Relaxed crystal structures

BaMnTaN3 (I4mm), relaxed in r2SCAN:
{"group": "I4mm", "cell": {"a": 3.859, "c": 12.571}, "sites": [["Ba", "2a", 0, 0, 0], ["Mn", "2a", 0, 0, 0.2863], ["Ta", "2a", 0, 0, 0.717], ["N", "2a", 0, 0, 0.5707], ["N", "4b", 0, 0.5, 0.2835]]}

BaMnTaN3 (Cc), relaxed in r2SCAN:
{"group": "Cc", "cell": {"a": 10.941, "b": 6.288, "c": 5.736, "beta": 88.56}, "sites": [["Ba", "4a", 0, 0.6892, 0.25], ["Ta", "4a", 0.1821, 0.1542, 0.2575], ["Mn", "4a", 0.8281, 0.1516, 0.2688], ["N", "4a", 0.2182, 0.1196, 0.5937], ["N", "4a", 0.7817, 0.1296, 0.6172], ["N", "4a", 0.013, 0.2268, 0.2426]]}

BaMnTaN3 (C2/c), relaxed in r2SCAN:
{"group": "C2/c", "cell": {"a": 5.772, "b": 10.742, "c": 5.725, "beta": 96.98}, "sites": [["Ba", "4e", 0, 0.7379, 0.25], ["Ta", "4e", 0, 0.0574, 0.25], ["Mn", "4e", 0, 0.4295, 0.25], ["N", "4e", 0, 0.2346, 0.25], ["N", "8f", 0.2368, 0.019, 0.0062]]}

BaMnTaN3 (Pna21), relaxed in r2SCAN:
{"group": "Pna2_1", "cell": {"a": 6.291, "b": 10.868, "c": 5.673}, "sites": [["Ba", "4a", 0.6869, -0.0318, 0.25], ["Ta", "4a", 0.1179, 0.1919, 0.267], ["Mn", "4a", 0.1778, 0.8392, 0.249], ["N", "4a", 0.0865, 0.2369, 0.5945], ["N", "4a", 0.1656, 0.7969, 0.611], ["N", "4a", 0.2119, 0.0257, 0.2527]]}

BaMnTaN3 (P21), relaxed in r2SCAN:
{"group": "P2_1", "cell": {"a": 6.326, "b": 5.703, "c": 6.104, "beta": 116.95}, "sites": [["Ba", "2a", 0.7141, 0.25, 0.0424], ["Ta", "2a", 0.3379, 0.2638, 0.3699], ["Mn", "2a", 0.9865, 0.2659, 0.6614], ["N", "2a", 0.3517, 0.6018, 0.4542], ["N", "2a", 0.8919, 0.608, 0.5585], ["N", "2a", 0.2332, 0.2528, 0.0243]]}

BaMnTaN3 (P21/c), relaxed in r2SCAN:
{"group": "P2_1/c", "cell": {"a": 6.335, "b": 5.697, "c": 12.19, "beta": 116.97}, "sites": [["Ba", "4e", 0.714, 0.253, 0.0228], ["Ta", "4e", 0.3376, 0.2621, 0.1854], ["Mn", "4e", 0.9857, 0.2655, 0.3311], ["N", "4e", 0.3522, 0.5998, 0.2286], ["N", "4e", 0.8904, 0.6063, 0.2774], ["N", "4e", 0.2309, 0.2538, 0.0121]]}

BaMnTaN3 (Pnma), relaxed in r2SCAN:
{"group": "Pnma", "cell": {"a": 7.907, "b": 4.163, "c": 10.784}, "sites": [["Ba", "4c", 0.1098, 0.25, 0.2348], ["Mn", "4c", 0.1254, 0.25, 0.9334], ["Ta", "4c", 0.1311, 0.25, 0.562], ["N", "4c", 0.1319, 0.25, 0.7389], ["N", "4c", 0.3624, 0.25, 0.4963], ["N", "4c", 0.3976, 0.25, 0.0332]]}

BaMnTaN3 (P21/c), relaxed in r2SCAN:
{"group": "P2_1/a", "cell": {"a": 6.3, "b": 10.848, "c": 5.664, "beta": 90.13}, "sites": [["Ba", "4e", 0.686, 0.9662, 0.2449], ["Ta", "4e", 0.1174, 0.1927, 0.2699], ["Mn", "4e", 0.8216, 0.1601, 0.7466], ["N", "4e", 0.084, 0.2394, 0.596], ["N", "4e", 0.8352, 0.2037, 0.1103], ["N", "4e", 0.2108, 0.026, 0.2671]]}

BaMnTaN3 (Fddd), relaxed in r2SCAN:
{"group": "Fddd", "origin": 1, "cell": {"a": 8.585, "b": 7.633, "c": 21.518}, "sites": [["Ba", "8a", 0, 0, 0], ["Ba", "8b", 0, 0, 0.5], ["Ta", "16g", 0, 0, 0.1543], ["Mn", "16g", 0, 0, 0.3409], ["N", "16g", 0, 0, 0.2427], ["N", "32h", 0.2402, 0.004, 0.1343]]}

BaMgTaN3 (P21/c), no spin, relaxed in r2SCAN:
{"group": "P2_1/a", "cell": {"a": 6.368, "b": 10.909, "c": 5.681, "beta": 89.81}, "sites": [["Ba", "4e", 0.6818, 0.978, 0.2478], ["Ta", "4e", 0.1383, 0.1876, 0.2723], ["Mg", "4e", 0.8342, 0.1663, 0.7564], ["N", "4e", 0.1085, 0.2273, 0.597], ["N", "4e", 0.8566, 0.2066, 0.1213], ["N", "4e", 0.2266, 0.0209, 0.2601]]}

BaMgTaN3 (C2/c), no spin, relaxed in r2SCAN:
{"group": "C2/c", "cell": {"a": 5.749, "b": 10.75, "c": 5.707, "beta": 94.6}, "sites": [["Ba", "4e", 0, 0.7401, 0.25], ["Ta", "4e", 0, 0.0576, 0.25], ["Mg", "4e", 0, 0.4346, 0.25], ["N", "4e", 0, 0.2342, 0.25], ["N", "8f", 0.2383, 0.0153, 0.0006]]}
